Relaxed structures from a DFT study of the ligand transfer F* + GeCl4 → Cl* + GeFCl3, which hands Cl to a top Zr atom (originally bonded to 6 F) on β-ZrF4(100)

They can include metastable forms and reference structures, such as a clean host or a free molecule. Learned potentials proposed many of the starting structures, and made any amorphous part.

A slab (Cl4F128GeZr32), relaxed in r2SCAN+rVV10 with the first 54 atoms held:
165
Lattice="12.5928 0 0 3.1541 12.1914 0 0 0 30" pbc="T T F"
F 8.293 0.229 6.013
F 3.203 1.425 6
F 3.574 6.325 6.014
F 11.076 7.521 6
F 10.513 4.226 6.604
F 6.764 6.041 6.618
F 5.794 10.322 6.604
F 14.638 12.137 6.618
F 1.495 4.386 6.896
F 9.369 10.482 6.896
F 5.878 0.895 7.079
F 13.751 6.991 7.079
F 4.005 3.724 7.285
F 11.879 9.819 7.285
Zr 4.113 1.719 7.613
Zr 2.83 5.574 7.57
Zr 11.987 7.815 7.613
Zr 10.704 11.67 7.57
F 10.845 2.102 8.087
F 6.126 8.197 8.088
F 8.74 5.354 8.188
F 4.021 11.45 8.188
F 11.486 5.972 8.32
F 6.767 12.068 8.32
F 4.787 5.819 8.4
F 12.66 11.915 8.4
Zr 11.532 0.152 8.48
Zr 10.416 4.125 8.471
Zr 6.812 6.248 8.48
Zr 5.697 10.221 8.471
F 7.436 0.999 9.049
F 2.662 2.151 9
F 2.717 7.094 9.049
F 10.536 8.247 9.001
F 0.376 1.393 9.327
F 5.309 2.244 9.284
F 8.855 3.015 9.265
F 12.305 3.808 9.312
F 6.688 4.335 9.289
F 8.249 7.488 9.327
F 13.182 8.34 9.285
F 4.135 9.111 9.265
F 7.586 9.904 9.312
F 14.561 10.431 9.289
F 2.225 4.56 9.396
F 10.1 10.656 9.396
F 10.72 0.757 10.428
Zr 7.088 2.545 10.386
Zr 1.327 2.974 10.4
F 10.132 5.055 10.414
F 6.001 6.853 10.428
Zr 2.369 8.641 10.386
Zr 9.201 9.069 10.4
F 5.413 11.15 10.414
F 1.833 1.195 11.447
F 14.082 7.045 11.43
F 9.701 7.287 11.449
F 6.211 0.963 11.46
F 8.642 1.644 11.489
F 3.097 3.347 11.493
F 8.029 4.054 11.459
F 13.398 4.641 11.541
F 3.92 7.737 11.487
F 10.964 9.432 11.495
F 3.311 10.151 11.459
F 8.667 10.743 11.537
F 12.281 2.461 11.568
F 5.624 3.476 11.559
F 7.559 8.558 11.56
F 13.5 9.571 11.56
Zr 9.38 5.387 12.345
Zr 4.66 11.488 12.345
F 12.209 0.098 12.362
Zr 10.607 1.462 12.366
F 10.289 3.484 12.394
F 7.493 6.194 12.363
Zr 5.885 7.563 12.365
F 5.57 9.588 12.389
F 12.962 11.78 12.747
F 5.099 5.684 12.76
F 11.389 5.683 12.768
F 6.665 11.784 12.778
F 2.695 5.189 13.142
Zr 13.405 5.996 13.147
F 12.474 7.884 13.137
F 10.559 11.262 13.118
F 4.614 1.788 13.184
Zr 4.306 3.817 13.176
Zr 12.172 9.912 13.176
Zr 8.677 12.075 13.167
F 1.494 0.664 13.962
F 6.911 1.217 14.012
F 9.291 1.773 13.978
F 2.647 2.857 14.014
F 13.067 4.058 14.031
F 8.611 4.324 14.022
F 9.379 6.746 13.961
F 2.182 7.379 13.951
F 4.574 7.891 13.972
F 8.37 10.13 14.028
F 3.889 10.434 14.019
F 11.8 1.857 14.092
F 6.235 3.628 14.073
F 7.081 7.965 14.07
F 10.546 8.927 14.063
F 14.079 9.757 14.085
F 4.853 0.159 15.11
Zr 0.977 2.336 15.127
Zr 7.823 2.703 15.129
F 4.186 4.598 15.115
F 12.751 6.301 15.086
Zr 8.842 8.395 15.133
Zr 3.097 8.826 15.128
F 12.02 10.721 15.11
F 9.616 3.183 16.075
F 4.868 9.263 16.111
F 2.649 1.493 16.174
F 6.063 2.19 16.214
F 1.896 3.923 16.228
F 8.046 6.762 16.19
F 3.506 7.026 16.182
F 10.459 7.53 16.23
F 13.933 8.308 16.224
F 0.29 0.677 16.263
F 8.281 0.945 16.268
F 9.746 9.967 16.258
F 12.195 3.042 16.484
F 7.404 4.206 16.538
F 7.431 9.158 16.46
F 15.252 10.347 16.507
Zr 12.363 7.202 17.032
Zr 4.496 1.113 17.056
Zr 3.351 5.138 17.056
F 11.477 5.333 17.07
Zr 11.203 11.202 17.061
F 5.405 5.698 17.227
F 6.693 11.482 17.221
F 13.268 11.574 17.29
F 4.102 3.2 17.356
F 14.091 6.063 17.431
F 11.936 9.25 17.355
F 9.36 12.13 17.388
Zr 10.64 3.584 17.907
Zr 7.331 5.735 17.915
Zr 15.195 11.89 17.897
Zr 5.988 9.56 17.951
F 11.131 1.521 18.155
F 9.294 5.339 18.19
F 4.431 10.991 18.213
F 7.062 7.653 18.448
F 9.005 2.893 18.641
F 4.592 8.404 18.57
F 4.456 1.157 18.938
F 3.442 5.191 18.931
F 12.135 7.141 18.897
F 11.259 11.259 18.937
Cl 1.325 1.666 18.975
F 11.687 3.928 19.449
F 6.851 4.977 19.563
F 6.825 10.095 19.556
F 14.844 11.403 19.68
Ge 1.338 1.694 21.166
Cl 2.353 3.457 21.663
Cl 11.944 1.689 21.838
Cl 5.516 12.155 21.754

A slab (Cl4F128GeZr32), relaxed in r2SCAN+rVV10 with the first 54 atoms held:
165
Lattice="12.5928 0 0 3.1541 12.1914 0 0 0 30" pbc="T T F"
F 8.293 0.229 6.013
F 3.203 1.425 6
F 3.574 6.325 6.014
F 11.076 7.521 6
F 10.513 4.226 6.604
F 6.764 6.041 6.618
F 5.794 10.322 6.604
F 14.638 12.137 6.618
F 1.495 4.386 6.896
F 9.369 10.482 6.896
F 5.878 0.895 7.079
F 13.751 6.991 7.079
F 4.005 3.724 7.285
F 11.879 9.819 7.285
Zr 4.113 1.719 7.613
Zr 2.83 5.574 7.57
Zr 11.987 7.815 7.613
Zr 10.704 11.67 7.57
F 10.845 2.102 8.087
F 6.126 8.197 8.088
F 8.74 5.354 8.188
F 4.021 11.45 8.188
F 11.486 5.972 8.32
F 6.767 12.068 8.32
F 4.787 5.819 8.4
F 12.66 11.915 8.4
Zr 11.532 0.152 8.48
Zr 10.416 4.125 8.471
Zr 6.812 6.248 8.48
Zr 5.697 10.221 8.471
F 7.436 0.999 9.049
F 2.662 2.151 9
F 2.717 7.094 9.049
F 10.536 8.247 9.001
F 0.376 1.393 9.327
F 5.309 2.244 9.284
F 8.855 3.015 9.265
F 12.305 3.808 9.312
F 6.688 4.335 9.289
F 8.249 7.488 9.327
F 13.182 8.34 9.285
F 4.135 9.111 9.265
F 7.586 9.904 9.312
F 14.561 10.431 9.289
F 2.225 4.56 9.396
F 10.1 10.656 9.396
F 10.72 0.757 10.428
Zr 7.088 2.545 10.386
Zr 1.327 2.974 10.4
F 10.132 5.055 10.414
F 6.001 6.853 10.428
Zr 2.369 8.641 10.386
Zr 9.201 9.069 10.4
F 5.413 11.15 10.414
F 1.833 1.194 11.447
F 14.082 7.045 11.431
F 9.702 7.287 11.448
F 6.211 0.963 11.46
F 8.642 1.644 11.488
F 3.097 3.346 11.494
F 8.029 4.054 11.459
F 13.398 4.641 11.541
F 3.92 7.738 11.487
F 10.964 9.432 11.494
F 3.311 10.152 11.459
F 8.666 10.744 11.537
F 12.281 2.461 11.568
F 5.623 3.475 11.559
F 7.559 8.558 11.56
F 13.501 9.571 11.559
Zr 9.38 5.387 12.345
Zr 4.66 11.488 12.345
F 12.209 0.098 12.363
Zr 10.607 1.462 12.366
F 10.289 3.484 12.394
F 7.493 6.194 12.362
Zr 5.885 7.563 12.365
F 5.57 9.587 12.388
F 12.962 11.78 12.746
F 5.098 5.684 12.759
F 11.389 5.683 12.767
F 6.665 11.784 12.778
F 2.695 5.189 13.141
Zr 13.405 5.996 13.148
F 12.475 7.884 13.137
F 10.559 11.262 13.115
F 4.613 1.788 13.185
Zr 4.305 3.817 13.177
Zr 12.172 9.912 13.175
Zr 8.677 12.075 13.167
F 1.494 0.664 13.962
F 6.912 1.218 14.012
F 9.291 1.774 13.977
F 2.646 2.857 14.015
F 13.067 4.058 14.032
F 8.61 4.325 14.022
F 9.38 6.747 13.961
F 2.182 7.378 13.952
F 4.574 7.89 13.972
F 8.37 10.13 14.027
F 3.891 10.434 14.02
F 11.8 1.857 14.092
F 6.234 3.628 14.073
F 7.082 7.964 14.07
F 10.547 8.928 14.063
F 14.08 9.757 14.085
F 4.853 0.158 15.11
Zr 0.976 2.336 15.127
Zr 7.822 2.704 15.129
F 4.185 4.598 15.115
F 12.749 6.301 15.086
Zr 8.843 8.395 15.134
Zr 3.098 8.825 15.128
F 12.019 10.725 15.107
F 9.615 3.186 16.075
F 4.87 9.26 16.11
F 2.649 1.493 16.174
F 6.062 2.19 16.213
F 1.895 3.922 16.23
F 8.046 6.762 16.19
F 3.504 7.026 16.184
F 10.459 7.53 16.232
F 13.932 8.309 16.222
F 0.288 0.677 16.262
F 8.281 0.948 16.267
F 9.746 9.969 16.257
F 12.195 3.043 16.484
F 7.402 4.207 16.537
F 7.432 9.158 16.46
F 15.257 10.345 16.508
Zr 12.364 7.206 17.033
Zr 4.495 1.112 17.056
Zr 3.349 5.137 17.057
F 11.479 5.337 17.081
Zr 11.205 11.206 17.059
F 5.403 5.697 17.229
F 6.691 11.481 17.218
F 13.272 11.577 17.274
F 4.102 3.199 17.356
F 14.09 6.064 17.431
F 11.937 9.255 17.351
F 9.36 12.13 17.392
Zr 10.639 3.583 17.909
Zr 7.33 5.734 17.915
Zr 5.988 9.56 17.95
Zr 15.194 11.889 17.896
F 11.128 1.52 18.155
F 9.293 5.34 18.191
F 4.431 10.99 18.218
F 7.06 7.651 18.447
F 9.002 2.895 18.641
F 4.592 8.405 18.572
F 4.446 1.153 18.938
F 3.437 5.185 18.933
F 12.142 7.163 18.899
F 11.275 11.274 18.934
Cl 1.316 1.655 18.981
F 11.685 3.926 19.451
F 6.84 10.089 19.55
F 6.848 4.975 19.562
F 14.829 11.393 19.675
Ge 1.348 1.624 21.173
Cl 2.454 3.322 21.699
Cl 5.45 12.029 21.717
Cl 11.959 1.695 21.853

A slab (Cl4F128GeZr32), relaxed in r2SCAN+rVV10 with the first 54 atoms held:
165
Lattice="12.5928 0 0 3.1541 12.1914 0 0 0 30" pbc="T T F"
F 8.293 0.229 6.013
F 3.203 1.425 6
F 3.574 6.325 6.014
F 11.076 7.521 6
F 10.513 4.226 6.604
F 6.764 6.041 6.618
F 5.794 10.322 6.604
F 14.638 12.137 6.618
F 1.495 4.386 6.896
F 9.369 10.482 6.896
F 5.878 0.895 7.079
F 13.751 6.991 7.079
F 4.005 3.724 7.285
F 11.879 9.819 7.285
Zr 4.113 1.719 7.613
Zr 2.83 5.574 7.57
Zr 11.987 7.815 7.613
Zr 10.704 11.67 7.57
F 10.845 2.102 8.087
F 6.126 8.197 8.088
F 8.74 5.354 8.188
F 4.021 11.45 8.188
F 11.486 5.972 8.32
F 6.767 12.068 8.32
F 4.787 5.819 8.4
F 12.66 11.915 8.4
Zr 11.532 0.152 8.48
Zr 10.416 4.125 8.471
Zr 6.812 6.248 8.48
Zr 5.697 10.221 8.471
F 7.436 0.999 9.049
F 2.662 2.151 9
F 2.717 7.094 9.049
F 10.536 8.247 9.001
F 0.376 1.393 9.327
F 5.309 2.244 9.284
F 8.855 3.015 9.265
F 12.305 3.808 9.312
F 6.688 4.335 9.289
F 8.249 7.488 9.327
F 13.182 8.34 9.285
F 4.135 9.111 9.265
F 7.586 9.904 9.312
F 14.561 10.431 9.289
F 2.225 4.56 9.396
F 10.1 10.656 9.396
F 10.72 0.757 10.428
Zr 7.088 2.545 10.386
Zr 1.327 2.974 10.4
F 10.132 5.055 10.414
F 6.001 6.853 10.428
Zr 2.369 8.641 10.386
Zr 9.201 9.069 10.4
F 5.413 11.15 10.414
F 14.078 7.046 11.431
F 9.706 7.285 11.444
F 6.214 0.959 11.452
F 1.831 1.195 11.457
F 8.644 1.646 11.49
F 3.092 3.342 11.499
F 8.03 4.052 11.459
F 13.393 4.643 11.534
F 3.917 7.736 11.489
F 10.958 9.436 11.503
F 13.49 9.571 11.549
F 3.308 10.152 11.46
F 8.666 10.747 11.534
F 12.283 2.46 11.573
F 5.625 3.476 11.561
F 7.565 8.555 11.563
Zr 9.381 5.387 12.341
Zr 4.662 11.487 12.345
F 12.211 0.097 12.365
Zr 10.609 1.462 12.37
F 10.292 3.484 12.399
F 7.493 6.191 12.36
Zr 5.884 7.561 12.364
F 5.574 9.584 12.371
F 12.958 11.782 12.741
F 5.093 5.684 12.753
F 11.39 5.68 12.77
F 6.661 11.783 12.788
F 2.692 5.18 13.134
Zr 13.405 5.991 13.146
F 12.475 7.883 13.147
F 10.56 11.265 13.134
F 4.611 1.787 13.169
Zr 4.304 3.818 13.18
Zr 12.176 9.914 13.177
Zr 8.68 12.079 13.161
F 9.384 6.752 13.95
F 2.187 7.37 13.946
F 1.486 0.653 13.993
F 6.912 1.238 13.991
F 9.296 1.776 13.981
F 2.664 2.848 14.049
F 13.083 4.035 14.021
F 8.608 4.328 14.021
F 4.581 7.895 13.977
F 14.092 9.76 14.044
F 8.366 10.13 14.015
F 3.913 10.428 14.009
F 11.803 1.829 14.112
F 6.224 3.638 14.081
F 7.082 7.96 14.064
F 10.552 8.936 14.072
F 4.868 0.17 15.104
Zr 0.975 2.326 15.145
Zr 7.822 2.71 15.129
F 4.179 4.631 15.109
F 12.752 6.28 15.085
Zr 8.841 8.396 15.119
Zr 3.09 8.836 15.118
F 12.041 10.728 15.122
F 9.601 3.179 16.089
F 4.84 9.262 16.148
F 2.638 1.507 16.212
F 6.068 2.191 16.213
F 1.893 3.932 16.245
F 8.052 6.757 16.177
F 3.484 7.048 16.196
F 10.448 7.538 16.222
F 13.906 8.318 16.178
F 9.72 9.993 16.244
F 8.263 0.935 16.255
F 0.318 0.688 16.402
F 12.182 3.078 16.439
F 7.419 9.148 16.435
F 15.224 10.406 16.401
F 7.391 4.213 16.535
Zr 4.49 1.126 17.049
Zr 12.352 7.202 17.023
Zr 3.35 5.154 17.051
F 11.451 5.348 17.065
Zr 11.179 11.205 17.061
F 5.405 5.738 17.208
F 6.707 11.474 17.159
F 4.123 3.227 17.342
F 11.915 9.255 17.306
F 14.079 6.083 17.443
F 13.229 11.642 17.381
F 9.35 12.152 17.43
Zr 10.664 3.572 17.918
Zr 7.326 5.748 17.907
Zr 6.023 9.583 17.944
Zr 15.176 11.843 17.955
F 11.307 1.568 18.171
F 9.27 5.288 18.207
F 4.458 11.028 18.2
F 7.12 7.673 18.449
F 9.065 2.801 18.65
F 4.674 8.4 18.625
F 4.305 1.153 18.916
F 3.455 5.23 18.924
F 12.081 7.165 18.886
F 11.209 11.175 18.941
Cl 14.416 9.35 19.027
F 11.706 3.983 19.438
F 6.815 4.958 19.531
F 6.894 10.156 19.516
F 15.277 12.031 19.838
Ge 14.93 9.152 21.152
Cl 2.166 7.09 21.494
Cl 4.286 9.835 21.512
Cl 13.498 10.26 22.21
